Relaxed structures from a DFT study of O3 adsorbed on Rh(111) precovered with 2.0 CH2CHCH2 per nm²

They can include metastable forms and reference structures, such as a clean host or a free molecule. Learned potentials proposed many of the starting structures, and made any amorphous part.

A slab (C6H10O3Rh64), relaxed in rev-vdW-DF2 with the first 32 atoms held:
83
Lattice="10.7803 0 0 -5.3901 9.336 0 0 0 22.5" pbc="T T F"
Rh 0 1.556 6
Rh 2.695 1.556 6
Rh 5.39 1.556 6
Rh 8.085 1.556 6
Rh -1.347 3.89 6
Rh 1.347 3.89 6
Rh 4.043 3.89 6
Rh 6.738 3.89 6
Rh -2.695 6.224 6
Rh 0 6.224 6
Rh 2.695 6.224 6
Rh 5.39 6.224 6
Rh -4.043 8.558 6
Rh -1.348 8.558 6
Rh 1.348 8.558 6
Rh 4.043 8.558 6
Rh 1.347 0.778 8.2
Rh 4.043 0.778 8.2
Rh 6.738 0.778 8.2
Rh 9.433 0.778 8.2
Rh 0 3.112 8.2
Rh 2.695 3.112 8.2
Rh 5.39 3.112 8.2
Rh 8.085 3.112 8.2
Rh -1.347 5.446 8.2
Rh 1.347 5.446 8.2
Rh 4.043 5.446 8.2
Rh 6.738 5.446 8.2
Rh -2.695 7.78 8.2
Rh 0 7.78 8.2
Rh 2.695 7.78 8.2
Rh 5.39 7.78 8.2
Rh 4.038 2.342 10.315
Rh 2.718 0.004 10.405
Rh 5.391 0.018 10.358
Rh 8.06 0.006 10.405
Rh 10.771 0 10.361
Rh 1.351 2.343 10.386
Rh 6.738 2.34 10.387
Rh 9.423 2.326 10.361
Rh -0.007 4.666 10.357
Rh 2.688 4.67 10.395
Rh 5.395 4.654 10.399
Rh 8.079 4.67 10.353
Rh -1.34 7.022 10.382
Rh 1.353 7.024 10.391
Rh 4.016 6.989 10.392
Rh 6.722 7.006 10.357
Rh 0 1.541 12.519
Rh 5.37 1.584 12.531
Rh -1.347 3.896 12.504
Rh -2.725 6.24 12.501
Rh -0.037 6.193 12.493
Rh 5.389 6.24 12.525
Rh -4.065 8.565 12.528
Rh 4.052 8.563 12.526
Rh 2.649 1.54 12.599
Rh 8.081 1.548 12.605
Rh 1.309 3.887 12.614
Rh 4.045 3.903 12.56
Rh -1.342 8.51 12.635
Rh 1.315 8.568 12.627
Rh 6.765 3.925 12.694
Rh 2.705 6.22 12.671
O 4.016 2.328 13.804
O -0.721 8.491 14.489
O 0.675 8.572 14.495
C 7.989 1.832 14.699
C 7.847 3.273 14.683
C 1.42 4.135 14.707
C 1.602 5.57 14.686
H -2.009 3.867 14.791
C 6.613 3.974 14.819
H 0.702 6.195 14.8
C 2.854 6.237 14.806
H 7.123 1.265 15.062
H 8.949 1.463 15.082
H 5.731 3.403 15.125
H 2.274 3.541 15.056
H 0.46 3.795 15.113
H 3.722 5.646 15.119
H 2.847 7.275 15.148
H 6.648 5.01 15.169

A slab (C6H10O3Rh64), relaxed in rev-vdW-DF2 with the first 32 atoms held:
83
Lattice="10.7803 0 0 -5.3901 9.336 0 0 0 22.5" pbc="T T F"
Rh 0 1.556 6
Rh 2.695 1.556 6
Rh 5.39 1.556 6
Rh 8.085 1.556 6
Rh -1.347 3.89 6
Rh 1.347 3.89 6
Rh 4.043 3.89 6
Rh 6.738 3.89 6
Rh -2.695 6.224 6
Rh 0 6.224 6
Rh 2.695 6.224 6
Rh 5.39 6.224 6
Rh -4.043 8.558 6
Rh -1.348 8.558 6
Rh 1.348 8.558 6
Rh 4.043 8.558 6
Rh 1.347 0.778 8.2
Rh 4.043 0.778 8.2
Rh 6.738 0.778 8.2
Rh 9.433 0.778 8.2
Rh 0 3.112 8.2
Rh 2.695 3.112 8.2
Rh 5.39 3.112 8.2
Rh 8.085 3.112 8.2
Rh -1.347 5.446 8.2
Rh 1.347 5.446 8.2
Rh 4.043 5.446 8.2
Rh 6.738 5.446 8.2
Rh -2.695 7.78 8.2
Rh 0 7.78 8.2
Rh 2.695 7.78 8.2
Rh 5.39 7.78 8.2
Rh 4.034 2.339 10.315
Rh -0.001 4.678 10.343
Rh 5.386 0.014 10.36
Rh 1.356 2.343 10.388
Rh 9.425 2.331 10.351
Rh 6.731 2.357 10.386
Rh -2.702 4.68 10.368
Rh 2.685 4.668 10.393
Rh 5.382 4.666 10.38
Rh -1.357 7.008 10.415
Rh 1.346 7.022 10.39
Rh 4.03 6.978 10.401
Rh 6.731 7.003 10.372
Rh -2.668 9.332 10.407
Rh 2.667 9.327 10.385
Rh 5.39 9.329 10.361
Rh -0.012 1.542 12.521
Rh 8.089 1.544 12.517
Rh 5.398 1.589 12.543
Rh -1.341 3.852 12.496
Rh -0.022 6.184 12.499
Rh 5.363 6.245 12.532
Rh -4.069 8.584 12.526
Rh 4.045 8.572 12.526
Rh 2.657 1.536 12.6
Rh 1.309 3.88 12.611
Rh 4.041 3.892 12.552
Rh 6.78 3.885 12.626
Rh -2.694 6.219 12.626
Rh -1.329 8.516 12.638
Rh 1.329 8.573 12.627
Rh 2.707 6.216 12.664
O 4.028 2.323 13.804
O -0.695 8.532 14.489
O 0.698 8.607 14.495
C 6.795 3.925 14.747
C 1.35 4.083 14.714
C 6.858 5.354 14.675
C 1.52 5.515 14.675
C -2.722 6.133 14.746
H 5.906 5.907 14.764
H 0.616 6.141 14.772
C 2.77 6.189 14.797
H 7.694 3.409 15.107
H 2.205 3.499 15.076
H 5.855 3.475 15.08
H 0.382 3.728 15.088
H -1.823 5.614 15.098
H 3.621 5.591 15.142
H -2.811 7.162 15.106
H 2.753 7.225 15.148

A slab (C6H10O3Rh64), relaxed in rev-vdW-DF2 with the first 32 atoms held:
83
Lattice="10.7803 0 0 -5.3901 9.336 0 0 0 22.5" pbc="T T F"
Rh 0 1.556 6
Rh 2.695 1.556 6
Rh 5.39 1.556 6
Rh 8.085 1.556 6
Rh -1.347 3.89 6
Rh 1.347 3.89 6
Rh 4.043 3.89 6
Rh 6.738 3.89 6
Rh -2.695 6.224 6
Rh 0 6.224 6
Rh 2.695 6.224 6
Rh 5.39 6.224 6
Rh -4.043 8.558 6
Rh -1.348 8.558 6
Rh 1.348 8.558 6
Rh 4.043 8.558 6
Rh 1.347 0.778 8.2
Rh 4.043 0.778 8.2
Rh 6.738 0.778 8.2
Rh 9.433 0.778 8.2
Rh 0 3.112 8.2
Rh 2.695 3.112 8.2
Rh 5.39 3.112 8.2
Rh 8.085 3.112 8.2
Rh -1.347 5.446 8.2
Rh 1.347 5.446 8.2
Rh 4.043 5.446 8.2
Rh 6.738 5.446 8.2
Rh -2.695 7.78 8.2
Rh 0 7.78 8.2
Rh 2.695 7.78 8.2
Rh 5.39 7.78 8.2
Rh 4.036 2.342 10.315
Rh 0.002 4.672 10.348
Rh -0.002 0.013 10.372
Rh 2.715 0.001 10.401
Rh 5.388 0.019 10.361
Rh 1.347 2.331 10.393
Rh 9.433 2.324 10.364
Rh 6.732 2.352 10.378
Rh -2.689 4.662 10.359
Rh 2.679 4.654 10.39
Rh 5.386 4.673 10.405
Rh -1.361 7.021 10.379
Rh 1.355 7.027 10.379
Rh 4.055 6.989 10.392
Rh 6.721 7.008 10.367
Rh 2.673 9.33 10.39
Rh 8.066 1.555 12.517
Rh -1.374 3.903 12.508
Rh -2.701 6.239 12.506
Rh -0.011 6.194 12.481
Rh 2.688 6.22 12.522
Rh -4.059 8.573 12.514
Rh 4.032 8.572 12.522
Rh -0.003 1.536 12.623
Rh 2.68 1.533 12.582
Rh 5.401 1.588 12.552
Rh 4.011 3.902 12.555
Rh 6.765 3.898 12.624
Rh -1.329 8.509 12.641
Rh 1.326 8.552 12.646
Rh 1.302 3.915 12.691
Rh 5.369 6.242 12.705
O 4.039 2.332 13.806
O -0.705 8.47 14.496
O 0.682 8.51 14.505
C 0.094 1.876 14.708
C 0.233 3.321 14.679
C 6.624 4.191 14.707
C 6.418 5.629 14.704
H -0.696 3.91 14.782
C 1.459 4.029 14.818
H -3.467 6.258 14.836
C 5.152 6.269 14.83
H 0.965 1.33 15.095
H -0.861 1.509 15.104
H 2.346 3.47 15.134
H 5.776 3.587 15.055
H 7.583 3.864 15.126
H 1.417 5.072 15.146
H 4.295 5.657 15.129
H 5.123 7.304 15.182

A slab (C6H10O3Rh64), relaxed in rev-vdW-DF2 with the first 32 atoms held:
83
Lattice="10.7803 0 0 -5.3901 9.336 0 0 0 22.5" pbc="T T F"
Rh 0 1.556 6
Rh 2.695 1.556 6
Rh 5.39 1.556 6
Rh 8.085 1.556 6
Rh -1.347 3.89 6
Rh 1.347 3.89 6
Rh 4.043 3.89 6
Rh 6.738 3.89 6
Rh -2.695 6.224 6
Rh 0 6.224 6
Rh 2.695 6.224 6
Rh 5.39 6.224 6
Rh -4.043 8.558 6
Rh -1.348 8.558 6
Rh 1.348 8.558 6
Rh 4.043 8.558 6
Rh 1.347 0.778 8.2
Rh 4.043 0.778 8.2
Rh 6.738 0.778 8.2
Rh 9.433 0.778 8.2
Rh 0 3.112 8.2
Rh 2.695 3.112 8.2
Rh 5.39 3.112 8.2
Rh 8.085 3.112 8.2
Rh -1.347 5.446 8.2
Rh 1.347 5.446 8.2
Rh 4.043 5.446 8.2
Rh 6.738 5.446 8.2
Rh -2.695 7.78 8.2
Rh 0 7.78 8.2
Rh 2.695 7.78 8.2
Rh 5.39 7.78 8.2
Rh 5.386 0.005 10.337
Rh -0.005 0.013 10.372
Rh 1.34 2.335 10.377
Rh 4.049 2.33 10.373
Rh 6.72 2.342 10.417
Rh 9.418 2.329 10.361
Rh -0.004 4.671 10.368
Rh 2.673 4.656 10.383
Rh 5.387 4.666 10.37
Rh 8.081 4.664 10.383
Rh -1.368 6.999 10.404
Rh 1.337 7.02 10.376
Rh 4.051 6.992 10.372
Rh 6.736 7.001 10.365
Rh -2.69 9.332 10.365
Rh 2.666 9.331 10.39
Rh 8.085 1.544 12.52
Rh 2.683 1.551 12.502
Rh -1.353 3.888 12.503
Rh 4.021 3.908 12.512
Rh 0.007 6.214 12.514
Rh 2.697 6.216 12.518
Rh 5.354 6.252 12.537
Rh -4.057 8.577 12.507
Rh 4.047 8.566 12.522
Rh -0.006 1.545 12.629
Rh 5.353 1.594 12.592
Rh 6.743 3.884 12.627
Rh -2.692 6.238 12.636
Rh 1.366 8.527 12.606
Rh -1.341 8.572 12.551
Rh 1.341 3.888 12.712
O 4.967 1.141 14.489
O 0.737 8.378 14.485
O -0.603 9.013 14.555
C 0.207 1.877 14.703
C 0.454 3.313 14.723
C 6.784 4.016 14.739
C 6.842 5.449 14.664
H 5.879 5.991 14.746
C 1.74 3.912 14.817
C -2.747 6.239 14.757
H -0.416 3.959 14.907
H 1.051 1.262 15.047
H -0.749 1.563 15.141
H 2.595 3.269 15.061
H 7.681 3.506 15.111
H 5.849 3.572 15.099
H -1.847 5.745 15.141
H -2.858 7.275 15.092
H 1.819 4.942 15.175

A slab (C6H10O3Rh64), relaxed in rev-vdW-DF2 with the first 32 atoms held:
83
Lattice="10.7803 0 0 -5.3901 9.336 0 0 0 22.5" pbc="T T F"
Rh 0 1.556 6
Rh 2.695 1.556 6
Rh 5.39 1.556 6
Rh 8.085 1.556 6
Rh -1.347 3.89 6
Rh 1.347 3.89 6
Rh 4.043 3.89 6
Rh 6.738 3.89 6
Rh -2.695 6.224 6
Rh 0 6.224 6
Rh 2.695 6.224 6
Rh 5.39 6.224 6
Rh -4.043 8.558 6
Rh -1.348 8.558 6
Rh 1.348 8.558 6
Rh 4.043 8.558 6
Rh 1.347 0.778 8.2
Rh 4.043 0.778 8.2
Rh 6.738 0.778 8.2
Rh 9.433 0.778 8.2
Rh 0 3.112 8.2
Rh 2.695 3.112 8.2
Rh 5.39 3.112 8.2
Rh 8.085 3.112 8.2
Rh -1.347 5.446 8.2
Rh 1.347 5.446 8.2
Rh 4.043 5.446 8.2
Rh 6.738 5.446 8.2
Rh -2.695 7.78 8.2
Rh 0 7.78 8.2
Rh 2.695 7.78 8.2
Rh 5.39 7.78 8.2
Rh 4.034 2.339 10.314
Rh -0.001 4.677 10.346
Rh 0.004 0.014 10.376
Rh 2.719 0.001 10.401
Rh 5.385 0.018 10.361
Rh 8.06 -0.001 10.387
Rh 1.347 2.332 10.394
Rh 9.432 2.329 10.361
Rh 6.738 2.36 10.389
Rh -2.689 4.672 10.377
Rh 2.674 4.651 10.394
Rh 5.384 4.663 10.385
Rh -1.368 7.014 10.401
Rh 1.345 7.029 10.379
Rh 4.051 6.993 10.37
Rh 6.733 7.009 10.368
Rh 8.076 1.54 12.516
Rh 5.407 1.589 12.546
Rh -1.352 3.89 12.501
Rh 0.009 6.19 12.486
Rh 2.701 6.219 12.523
Rh 5.341 6.246 12.538
Rh -4.06 8.574 12.519
Rh 4.038 8.563 12.524
Rh 0.003 1.531 12.624
Rh 2.687 1.532 12.578
Rh 4.024 3.909 12.569
Rh 6.777 3.889 12.641
Rh -2.702 6.23 12.611
Rh -1.32 8.511 12.641
Rh 1.335 8.549 12.641
Rh 1.314 3.912 12.689
O 4.043 2.329 13.804
O -0.692 8.519 14.493
O 0.696 8.527 14.502
C 0.119 1.835 14.714
C 0.239 3.279 14.684
C 6.784 5.337 14.663
H 5.799 5.837 14.74
C -2.836 6.181 14.726
H -0.7 3.85 14.785
C 6.788 3.91 14.765
C 1.454 4.007 14.817
H 0.999 1.297 15.09
H -0.829 1.45 15.111
H 5.866 3.423 15.094
H 7.705 3.44 15.137
H 2.349 3.463 15.132
H 1.4 5.049 15.147
H -1.916 5.734 15.12
H -2.994 7.211 15.061

A slab (C6H10Rh64), relaxed in rev-vdW-DF2 with the first 32 atoms held:
80
Lattice="10.7803 0 0 -5.3901 9.336 0 0 0 22.5" pbc="T T F"
Rh 0 1.556 6
Rh 2.695 1.556 6
Rh 5.39 1.556 6
Rh 8.085 1.556 6
Rh -1.347 3.89 6
Rh 1.347 3.89 6
Rh 4.043 3.89 6
Rh 6.738 3.89 6
Rh -2.695 6.224 6
Rh 0 6.224 6
Rh 2.695 6.224 6
Rh 5.39 6.224 6
Rh -4.043 8.558 6
Rh -1.348 8.558 6
Rh 1.348 8.558 6
Rh 4.043 8.558 6
Rh 1.347 0.778 8.2
Rh 4.043 0.778 8.2
Rh 6.738 0.778 8.2
Rh 9.433 0.778 8.2
Rh 0 3.112 8.2
Rh 2.695 3.112 8.2
Rh 5.39 3.112 8.2
Rh 8.085 3.112 8.2
Rh -1.347 5.446 8.2
Rh 1.347 5.446 8.2
Rh 4.043 5.446 8.2
Rh 6.738 5.446 8.2
Rh -2.695 7.78 8.2
Rh 0 7.78 8.2
Rh 2.695 7.78 8.2
Rh 5.39 7.78 8.2
Rh 0 0.016 10.374
Rh 2.687 0.004 10.354
Rh 5.385 0.003 10.359
Rh 8.083 0.01 10.359
Rh -1.345 2.341 10.367
Rh 1.335 2.344 10.386
Rh 4.036 2.344 10.356
Rh 6.742 2.354 10.379
Rh -2.694 4.669 10.391
Rh -0.002 4.668 10.371
Rh 2.676 4.658 10.391
Rh 5.391 4.669 10.373
Rh -4.043 7.002 10.369
Rh -1.37 6.986 10.391
Rh 1.339 7.002 10.36
Rh 4.053 6.994 10.373
Rh 2.723 1.543 12.513
Rh 8.074 1.548 12.521
Rh 5.387 1.56 12.523
Rh -1.351 3.902 12.509
Rh 4.041 3.887 12.521
Rh 2.687 6.246 12.524
Rh 0.009 6.254 12.519
Rh 5.351 6.259 12.531
Rh -4.044 8.583 12.511
Rh -1.343 8.575 12.52
Rh 1.343 8.568 12.526
Rh 4.025 8.573 12.524
Rh 0.005 1.546 12.626
Rh 6.74 3.878 12.627
Rh 1.356 3.902 12.713
Rh -2.698 6.248 12.689
C 0.191 1.874 14.703
C 0.408 3.313 14.712
C 6.851 4.197 14.709
C 6.983 5.641 14.672
C 1.676 3.946 14.828
H 6.047 6.223 14.769
C -2.576 6.359 14.814
H -0.482 3.94 14.867
H 1.041 1.275 15.057
H -0.767 1.545 15.127
H 2.54 3.33 15.099
H 7.722 3.652 15.097
H 5.901 3.823 15.11
H -2.621 7.404 15.133
H 1.721 4.981 15.178
H -1.694 5.817 15.171
